Relaxed structures from a DFT study of H2S adsorbed on bare Ni(111)

They can include metastable forms and reference structures, such as a clean host or a free molecule. Learned potentials proposed many of the starting structures, and made any amorphous part.

A slab (H2Ni64S, net moment 49.8 μB), relaxed in r2SCAN+rVV10 with the first 32 atoms held:
67
Lattice="9.8011 0 0 -4.9006 8.488 0 0 0 23" pbc="T T F"
Ni 0 1.415 5
Ni 2.45 1.415 5
Ni 4.901 1.415 5
Ni 7.351 1.415 5
Ni -1.225 3.537 5
Ni 1.225 3.537 5
Ni 3.675 3.537 5
Ni 6.126 3.537 5
Ni -2.45 5.659 5
Ni 0 5.659 5
Ni 2.45 5.659 5
Ni 4.901 5.659 5
Ni -3.675 7.781 5
Ni -1.225 7.781 5
Ni 1.225 7.781 5
Ni 3.675 7.781 5
Ni 1.225 0.707 7.001
Ni 3.675 0.707 7.001
Ni 6.126 0.707 7.001
Ni 8.576 0.707 7.001
Ni 0 2.829 7.001
Ni 2.45 2.829 7.001
Ni 4.901 2.829 7.001
Ni 7.351 2.829 7.001
Ni -1.225 4.951 7.001
Ni 1.225 4.951 7.001
Ni 3.675 4.951 7.001
Ni 6.126 4.951 7.001
Ni -2.45 7.073 7.001
Ni 0 7.073 7.001
Ni 2.45 7.073 7.001
Ni 4.901 7.073 7.001
Ni -1.21 2.118 8.989
Ni 1.236 2.117 8.989
Ni 3.688 2.115 8.991
Ni 6.137 2.115 8.991
Ni -2.435 4.238 8.99
Ni 0.014 4.249 9.013
Ni 2.459 4.238 8.988
Ni 4.913 4.236 8.991
Ni -3.66 6.359 8.989
Ni -1.203 6.352 9.008
Ni 1.228 6.352 9.006
Ni 3.685 6.359 8.988
Ni -4.888 8.48 8.99
Ni -2.436 8.478 8.989
Ni 0.013 8.477 8.987
Ni 2.461 8.477 8.989
Ni 0.02 1.401 10.975
Ni 2.471 1.403 10.977
Ni 4.92 1.406 10.976
Ni 7.371 1.402 10.976
Ni -1.217 3.508 10.965
Ni 1.259 3.507 10.966
Ni 3.699 3.523 10.978
Ni 6.143 3.523 10.977
Ni -2.452 5.646 10.963
Ni 2.493 5.644 10.958
Ni 4.921 5.647 10.977
Ni -3.657 7.77 10.977
Ni -1.216 7.788 10.96
Ni 1.256 7.788 10.96
Ni 3.698 7.77 10.976
Ni 0.021 5.653 11.104
S 0.014 5.607 13.306
H 1.24 6.027 13.7
H -0.563 6.763 13.713

A slab (H2Ni64S, net moment 49.8 μB), relaxed in r2SCAN+rVV10 with the first 32 atoms held:
67
Lattice="9.8011 0 0 -4.9006 8.488 0 0 0 23" pbc="T T F"
Ni 0 1.415 5
Ni 2.45 1.415 5
Ni 4.901 1.415 5
Ni 7.351 1.415 5
Ni -1.225 3.537 5
Ni 1.225 3.537 5
Ni 3.675 3.537 5
Ni 6.126 3.537 5
Ni -2.45 5.659 5
Ni 0 5.659 5
Ni 2.45 5.659 5
Ni 4.901 5.659 5
Ni -3.675 7.781 5
Ni -1.225 7.781 5
Ni 1.225 7.781 5
Ni 3.675 7.781 5
Ni 1.225 0.707 7.001
Ni 3.675 0.707 7.001
Ni 6.126 0.707 7.001
Ni 8.576 0.707 7.001
Ni 0 2.829 7.001
Ni 2.45 2.829 7.001
Ni 4.901 2.829 7.001
Ni 7.351 2.829 7.001
Ni -1.225 4.951 7.001
Ni 1.225 4.951 7.001
Ni 3.675 4.951 7.001
Ni 6.126 4.951 7.001
Ni -2.45 7.073 7.001
Ni 0 7.073 7.001
Ni 2.45 7.073 7.001
Ni 4.901 7.073 7.001
Ni -1.21 2.117 8.987
Ni 1.236 2.118 8.989
Ni 3.688 2.115 8.991
Ni 6.137 2.115 8.99
Ni -2.435 4.238 8.989
Ni 0.012 4.248 9.008
Ni 2.459 4.239 8.987
Ni 4.913 4.236 8.991
Ni -3.659 6.358 8.99
Ni -1.203 6.353 9.012
Ni 1.227 6.353 9.008
Ni 3.684 6.359 8.989
Ni -4.888 8.48 8.99
Ni -2.436 8.478 8.99
Ni 0.013 8.477 8.988
Ni 2.462 8.477 8.987
Ni 0.02 1.401 10.976
Ni 2.47 1.403 10.978
Ni 4.921 1.407 10.978
Ni 7.371 1.402 10.975
Ni -1.218 3.507 10.958
Ni 1.256 3.506 10.961
Ni 3.699 3.523 10.977
Ni 6.143 3.523 10.978
Ni -2.452 5.644 10.966
Ni 2.493 5.647 10.961
Ni 4.92 5.647 10.978
Ni -3.657 7.77 10.975
Ni -1.213 7.789 10.966
Ni 1.254 7.789 10.959
Ni 3.697 7.77 10.976
Ni 0.025 5.644 11.104
S -0.009 5.666 13.306
H 0.221 4.391 13.702
H 1.225 6.06 13.702

A slab (H2Ni64S, net moment 49.5 μB), relaxed in r2SCAN+rVV10 with the first 32 atoms held:
67
Lattice="9.8011 0 0 -4.9006 8.488 0 0 0 23" pbc="T T F"
Ni 0 1.415 5
Ni 2.45 1.415 5
Ni 4.901 1.415 5
Ni 7.351 1.415 5
Ni -1.225 3.537 5
Ni 1.225 3.537 5
Ni 3.675 3.537 5
Ni 6.126 3.537 5
Ni -2.45 5.659 5
Ni 0 5.659 5
Ni 2.45 5.659 5
Ni 4.901 5.659 5
Ni -3.675 7.781 5
Ni -1.225 7.781 5
Ni 1.225 7.781 5
Ni 3.675 7.781 5
Ni 1.225 0.707 7.001
Ni 3.675 0.707 7.001
Ni 6.126 0.707 7.001
Ni 8.576 0.707 7.001
Ni 0 2.829 7.001
Ni 2.45 2.829 7.001
Ni 4.901 2.829 7.001
Ni 7.351 2.829 7.001
Ni -1.225 4.951 7.001
Ni 1.225 4.951 7.001
Ni 3.675 4.951 7.001
Ni 6.126 4.951 7.001
Ni -2.45 7.073 7.001
Ni 0 7.073 7.001
Ni 2.45 7.073 7.001
Ni 4.901 7.073 7.001
Ni -1.216 2.124 8.989
Ni 1.244 2.111 8.992
Ni 3.689 2.11 8.984
Ni 6.13 2.119 8.996
Ni -2.445 4.246 8.998
Ni 0.011 4.241 8.986
Ni 2.46 4.238 8.99
Ni 4.917 4.238 8.984
Ni -3.656 6.351 9.001
Ni -1.222 6.364 9.017
Ni 1.233 6.358 8.986
Ni 3.694 6.355 8.991
Ni -4.881 8.476 8.986
Ni -2.429 8.478 9.001
Ni 0.001 8.482 8.998
Ni 2.453 8.479 8.989
Ni 0.012 1.4 10.969
Ni 2.451 1.426 10.989
Ni 4.928 1.424 10.987
Ni 7.374 1.401 10.966
Ni -1.194 3.492 10.971
Ni 1.252 3.517 10.969
Ni 3.677 3.535 10.971
Ni 6.131 3.508 10.987
Ni 0.071 5.617 11.002
Ni 2.48 5.645 10.969
Ni 4.891 5.652 10.989
Ni -3.695 7.792 10.969
Ni 1.279 7.776 10.97
Ni 3.694 7.777 10.969
Ni -2.456 5.641 11.103
Ni -1.213 7.794 11.103
H 3.687 0.78 11.934
H 6.068 4.905 11.934
S -1.081 6.283 12.629

A slab (H2Ni64S, net moment 39.3 μB), relaxed in rev-vdW-DF2 with the first 32 atoms held:
67
Lattice="9.8913 0 0 -4.9457 8.5661 0 0 0 23.2116" pbc="T T F"
Ni 0 1.428 5.046
Ni 2.472 1.428 5.046
Ni 4.946 1.428 5.046
Ni 7.419 1.428 5.046
Ni -1.236 3.57 5.046
Ni 1.236 3.57 5.046
Ni 3.709 3.57 5.046
Ni 6.182 3.57 5.046
Ni -2.473 5.711 5.046
Ni 0 5.711 5.046
Ni 2.473 5.711 5.046
Ni 4.946 5.711 5.046
Ni -3.709 7.853 5.046
Ni -1.236 7.853 5.046
Ni 1.236 7.853 5.046
Ni 3.709 7.853 5.046
Ni 1.236 0.714 7.065
Ni 3.709 0.714 7.065
Ni 6.182 0.714 7.065
Ni 8.655 0.714 7.065
Ni 0 2.855 7.065
Ni 2.472 2.855 7.065
Ni 4.946 2.855 7.065
Ni 7.419 2.855 7.065
Ni -1.236 4.997 7.065
Ni 1.236 4.997 7.065
Ni 3.709 4.997 7.065
Ni 6.182 4.997 7.065
Ni -2.473 7.138 7.065
Ni 0 7.138 7.065
Ni 2.473 7.138 7.065
Ni 4.946 7.138 7.065
Ni -1.229 2.141 9.073
Ni 1.241 2.138 9.075
Ni 3.712 2.137 9.076
Ni 6.186 2.135 9.075
Ni -2.465 4.278 9.069
Ni 0.005 4.298 9.105
Ni 2.476 4.279 9.077
Ni 4.95 4.28 9.077
Ni -3.705 6.425 9.069
Ni -1.228 6.424 9.091
Ni 1.233 6.415 9.086
Ni 3.711 6.422 9.074
Ni -4.938 8.565 9.073
Ni -2.454 8.554 9.105
Ni -0.004 8.558 9.085
Ni 2.476 8.563 9.065
Ni -2.511 5.684 11.044
Ni 1.279 7.869 11.042
Ni 0 1.423 11.075
Ni 2.467 1.44 11.075
Ni 4.953 1.443 11.067
Ni 7.424 1.424 11.072
Ni -1.243 3.544 11.069
Ni 1.251 3.55 11.076
Ni 3.716 3.566 11.078
Ni 6.184 3.56 11.074
Ni 2.498 5.7 11.068
Ni 4.945 5.705 11.073
Ni -3.732 7.851 11.069
Ni 3.714 7.85 11.071
Ni 0.023 5.666 11.173
Ni -1.263 7.882 11.171
S -0.6 6.791 12.92
H 0.264 7.319 13.847
H -1.469 6.302 13.865

A slab (H2Ni64S, net moment 39.5 μB), relaxed in vdW-DF2 with the first 32 atoms held:
67
Lattice="10.2343 0 0 -5.1172 8.8632 0 0 0 24.0166" pbc="T T F"
Ni 0 1.478 5.221
Ni 2.558 1.478 5.221
Ni 5.118 1.478 5.221
Ni 7.676 1.478 5.221
Ni -1.279 3.693 5.221
Ni 1.279 3.693 5.221
Ni 3.837 3.693 5.221
Ni 6.397 3.693 5.221
Ni -2.558 5.909 5.221
Ni 0 5.909 5.221
Ni 2.558 5.909 5.221
Ni 5.118 5.909 5.221
Ni -3.837 8.125 5.221
Ni -1.279 8.125 5.221
Ni 1.279 8.125 5.221
Ni 3.837 8.125 5.221
Ni 1.279 0.738 7.31
Ni 3.837 0.738 7.31
Ni 6.397 0.738 7.31
Ni 8.955 0.738 7.31
Ni 0 2.954 7.31
Ni 2.558 2.954 7.31
Ni 5.118 2.954 7.31
Ni 7.676 2.954 7.31
Ni -1.279 5.17 7.31
Ni 1.279 5.17 7.31
Ni 3.837 5.17 7.31
Ni 6.397 5.17 7.31
Ni -2.558 7.386 7.31
Ni 0 7.386 7.31
Ni 2.558 7.386 7.31
Ni 5.118 7.386 7.31
Ni 0.003 0.001 9.386
Ni 7.672 0.001 9.387
Ni -1.28 2.215 9.39
Ni 1.28 2.212 9.387
Ni 3.838 2.214 9.384
Ni 6.396 2.212 9.386
Ni -2.556 4.433 9.386
Ni -0.003 4.433 9.387
Ni 2.557 4.431 9.391
Ni 5.118 4.431 9.391
Ni -3.837 6.647 9.384
Ni 1.277 6.648 9.386
Ni 3.837 6.648 9.391
Ni -1.28 6.666 9.424
Ni -2.543 8.854 9.421
Ni -0.017 8.853 9.424
Ni 2.544 1.502 11.44
Ni 5.124 1.5 11.44
Ni -2.576 5.89 11.442
Ni 0.012 5.888 11.443
Ni -3.867 8.123 11.439
Ni 1.301 8.124 11.445
Ni -0.006 1.48 11.459
Ni 7.675 1.48 11.459
Ni -1.283 3.691 11.458
Ni 1.276 3.693 11.459
Ni 3.835 3.699 11.459
Ni 6.394 3.694 11.46
Ni 2.56 5.907 11.46
Ni 5.11 5.907 11.46
Ni 3.834 8.126 11.46
Ni -1.286 8.129 11.658
S -1.223 8.063 13.994
H 3.852 0.503 14.371
H -2.514 7.859 14.36

A slab (H2Ni64S, net moment 41.5 μB), relaxed in RPBE with the first 32 atoms held:
67
Lattice="10.0491 0 0 -5.0245 8.7028 0 0 0 23.5819" pbc="T T F"
Ni 0 1.451 5.126
Ni 2.512 1.451 5.126
Ni 5.025 1.451 5.126
Ni 7.537 1.451 5.126
Ni -1.256 3.627 5.126
Ni 1.256 3.627 5.126
Ni 3.768 3.627 5.126
Ni 6.281 3.627 5.126
Ni -2.512 5.802 5.126
Ni 0 5.802 5.126
Ni 2.512 5.802 5.126
Ni 5.025 5.802 5.126
Ni -3.768 7.978 5.126
Ni -1.256 7.978 5.126
Ni 1.256 7.978 5.126
Ni 3.768 7.978 5.126
Ni 1.256 0.725 7.178
Ni 3.768 0.725 7.178
Ni 6.281 0.725 7.178
Ni 8.793 0.725 7.178
Ni 0 2.901 7.178
Ni 2.512 2.901 7.178
Ni 5.025 2.901 7.178
Ni 7.537 2.901 7.178
Ni -1.256 5.076 7.178
Ni 1.256 5.076 7.178
Ni 3.768 5.076 7.178
Ni 6.281 5.076 7.178
Ni -2.512 7.252 7.178
Ni 0 7.252 7.178
Ni 2.512 7.252 7.178
Ni 5.025 7.252 7.178
Ni -1.247 2.175 9.214
Ni 1.263 2.171 9.217
Ni 3.773 2.17 9.217
Ni 6.286 2.168 9.215
Ni -2.503 4.345 9.209
Ni 2.516 4.347 9.218
Ni 5.03 4.347 9.217
Ni -3.763 6.526 9.21
Ni -1.246 6.525 9.235
Ni 1.252 6.516 9.23
Ni 3.771 6.524 9.215
Ni -5.014 8.701 9.214
Ni -0.004 8.692 9.23
Ni 2.517 8.698 9.206
Ni 0.006 4.368 9.251
Ni -2.49 8.688 9.252
Ni 0.005 1.444 11.243
Ni 7.546 1.446 11.239
Ni 2.511 1.46 11.244
Ni 5.035 1.464 11.235
Ni -1.259 3.598 11.237
Ni 1.274 3.606 11.245
Ni 3.778 3.62 11.246
Ni 6.284 3.614 11.241
Ni -2.552 5.769 11.21
Ni 2.541 5.788 11.237
Ni 5.025 5.793 11.241
Ni -3.788 7.974 11.237
Ni 1.306 7.994 11.209
Ni 3.778 7.973 11.238
Ni 0.022 5.762 11.36
Ni -1.275 7.998 11.358
S -0.616 6.892 13.147
H -1.48 6.402 14.091
H 0.24 7.409 14.084

A slab (H2Ni64S, net moment 38.5 μB), relaxed in rev-vdW-DF2 with the first 32 atoms held:
67
Lattice="9.8913 0 0 -4.9457 8.5661 0 0 0 23.2116" pbc="T T F"
Ni 0 1.428 5.046
Ni 2.472 1.428 5.046
Ni 4.946 1.428 5.046
Ni 7.419 1.428 5.046
Ni -1.236 3.57 5.046
Ni 1.236 3.57 5.046
Ni 3.709 3.57 5.046
Ni 6.182 3.57 5.046
Ni -2.473 5.711 5.046
Ni 0 5.711 5.046
Ni 2.473 5.711 5.046
Ni 4.946 5.711 5.046
Ni -3.709 7.853 5.046
Ni -1.236 7.853 5.046
Ni 1.236 7.853 5.046
Ni 3.709 7.853 5.046
Ni 1.236 0.714 7.065
Ni 3.709 0.714 7.065
Ni 6.182 0.714 7.065
Ni 8.655 0.714 7.065
Ni 0 2.855 7.065
Ni 2.472 2.855 7.065
Ni 4.946 2.855 7.065
Ni 7.419 2.855 7.065
Ni -1.236 4.997 7.065
Ni 1.236 4.997 7.065
Ni 3.709 4.997 7.065
Ni 6.182 4.997 7.065
Ni -2.473 7.138 7.065
Ni 0 7.138 7.065
Ni 2.473 7.138 7.065
Ni 4.946 7.138 7.065
Ni -1.229 2.142 9.072
Ni 1.248 2.132 9.077
Ni 3.719 2.135 9.072
Ni 6.187 2.138 9.081
Ni -2.463 4.288 9.09
Ni 0.009 4.283 9.076
Ni 2.481 4.278 9.07
Ni 4.956 4.278 9.072
Ni -3.691 6.414 9.091
Ni -1.233 6.422 9.095
Ni 1.24 6.417 9.076
Ni 3.722 6.419 9.076
Ni -4.934 8.559 9.068
Ni -2.455 8.555 9.091
Ni 0 8.555 9.09
Ni 2.476 8.559 9.072
Ni 0.009 1.418 11.066
Ni 2.47 1.441 11.091
Ni 4.973 1.439 11.091
Ni 7.431 1.42 11.065
Ni -1.208 3.525 11.067
Ni 1.259 3.55 11.064
Ni 6.185 3.539 11.091
Ni 3.711 3.568 11.067
Ni 0.075 5.667 11.118
Ni 2.501 5.701 11.064
Ni 4.932 5.706 11.091
Ni 1.288 7.849 11.067
Ni 3.722 7.849 11.066
Ni -3.737 7.868 11.062
Ni -2.49 5.691 11.21
Ni -1.228 7.876 11.209
H 3.72 0.794 12.028
H 6.118 4.947 12.028
S -1.113 6.353 12.717

A slab (H2Ni64S, net moment 38.9 μB), relaxed in vdW-DF2 with the first 32 atoms held:
67
Lattice="10.2343 0 0 -5.1172 8.8632 0 0 0 24.0166" pbc="T T F"
Ni 0 1.478 5.221
Ni 2.558 1.478 5.221
Ni 5.118 1.478 5.221
Ni 7.676 1.478 5.221
Ni -1.279 3.693 5.221
Ni 1.279 3.693 5.221
Ni 3.837 3.693 5.221
Ni 6.397 3.693 5.221
Ni -2.558 5.909 5.221
Ni 0 5.909 5.221
Ni 2.558 5.909 5.221
Ni 5.118 5.909 5.221
Ni -3.837 8.125 5.221
Ni -1.279 8.125 5.221
Ni 1.279 8.125 5.221
Ni 3.837 8.125 5.221
Ni 1.279 0.738 7.31
Ni 3.837 0.738 7.31
Ni 6.397 0.738 7.31
Ni 8.955 0.738 7.31
Ni 0 2.954 7.31
Ni 2.558 2.954 7.31
Ni 5.118 2.954 7.31
Ni 7.676 2.954 7.31
Ni -1.279 5.17 7.31
Ni 1.279 5.17 7.31
Ni 3.837 5.17 7.31
Ni 6.397 5.17 7.31
Ni -2.558 7.386 7.31
Ni 0 7.386 7.31
Ni 2.558 7.386 7.31
Ni 5.118 7.386 7.31
Ni -1.278 2.221 9.38
Ni 1.287 2.209 9.39
Ni 3.842 2.21 9.382
Ni 6.395 2.217 9.397
Ni -2.556 4.444 9.407
Ni 0.004 4.44 9.393
Ni 2.56 4.431 9.379
Ni 5.124 4.43 9.382
Ni -3.82 6.637 9.409
Ni -1.283 6.649 9.422
Ni 1.273 6.639 9.393
Ni 3.847 6.644 9.39
Ni -5.109 8.858 9.375
Ni -2.541 8.853 9.409
Ni -0.01 8.854 9.407
Ni 2.555 8.859 9.38
Ni 0 1.471 11.448
Ni 7.68 1.474 11.446
Ni -1.256 3.638 11.439
Ni 1.293 3.678 11.446
Ni 3.822 3.702 11.442
Ni 2.578 5.904 11.446
Ni 1.338 8.131 11.439
Ni 3.843 8.127 11.448
Ni -3.885 8.152 11.436
Ni 2.54 1.502 11.48
Ni 5.139 1.499 11.478
Ni 6.388 3.662 11.478
Ni 0.074 5.866 11.528
Ni 5.087 5.912 11.48
Ni -2.588 5.894 11.641
Ni -1.282 8.156 11.641
H 3.843 0.838 12.385
H 6.313 5.116 12.385
S -1.152 6.574 13.167

A slab (H2Ni64S, net moment 41.1 μB), relaxed in RPBE with the first 32 atoms held:
67
Lattice="10.0491 0 0 -5.0245 8.7028 0 0 0 23.5819" pbc="T T F"
Ni 0 1.451 5.126
Ni 2.512 1.451 5.126
Ni 5.025 1.451 5.126
Ni 7.537 1.451 5.126
Ni -1.256 3.627 5.126
Ni 1.256 3.627 5.126
Ni 3.768 3.627 5.126
Ni 6.281 3.627 5.126
Ni -2.512 5.802 5.126
Ni 0 5.802 5.126
Ni 2.512 5.802 5.126
Ni 5.025 5.802 5.126
Ni -3.768 7.978 5.126
Ni -1.256 7.978 5.126
Ni 1.256 7.978 5.126
Ni 3.768 7.978 5.126
Ni 1.256 0.725 7.178
Ni 3.768 0.725 7.178
Ni 6.281 0.725 7.178
Ni 8.793 0.725 7.178
Ni 0 2.901 7.178
Ni 2.512 2.901 7.178
Ni 5.025 2.901 7.178
Ni 7.537 2.901 7.178
Ni -1.256 5.076 7.178
Ni 1.256 5.076 7.178
Ni 3.768 5.076 7.178
Ni 6.281 5.076 7.178
Ni -2.512 7.252 7.178
Ni 0 7.252 7.178
Ni 2.512 7.252 7.178
Ni 5.025 7.252 7.178
Ni -1.249 2.178 9.214
Ni 1.268 2.167 9.219
Ni 3.778 2.169 9.211
Ni 6.284 2.173 9.224
Ni 2.519 4.347 9.211
Ni 5.035 4.347 9.211
Ni -2.503 4.357 9.231
Ni 0.008 4.353 9.219
Ni -3.75 6.516 9.232
Ni -1.254 6.526 9.239
Ni 1.259 6.519 9.219
Ni 3.782 6.521 9.219
Ni -5.012 8.695 9.21
Ni -2.494 8.691 9.232
Ni -0.001 8.691 9.231
Ni 2.513 8.695 9.214
Ni 0.01 1.44 11.234
Ni 7.549 1.443 11.232
Ni -1.226 3.579 11.235
Ni 1.28 3.607 11.232
Ni 3.768 3.626 11.234
Ni 2.54 5.791 11.232
Ni -3.799 7.995 11.23
Ni 1.312 7.975 11.235
Ni 3.782 7.974 11.234
Ni 2.513 1.464 11.261
Ni 5.048 1.461 11.261
Ni 6.283 3.6 11.261
Ni 0.071 5.76 11.296
Ni 5.013 5.794 11.261
Ni -2.529 5.782 11.395
Ni -1.248 8.002 11.395
H 3.777 0.808 12.193
H 6.213 5.027 12.193
S -1.13 6.454 12.909
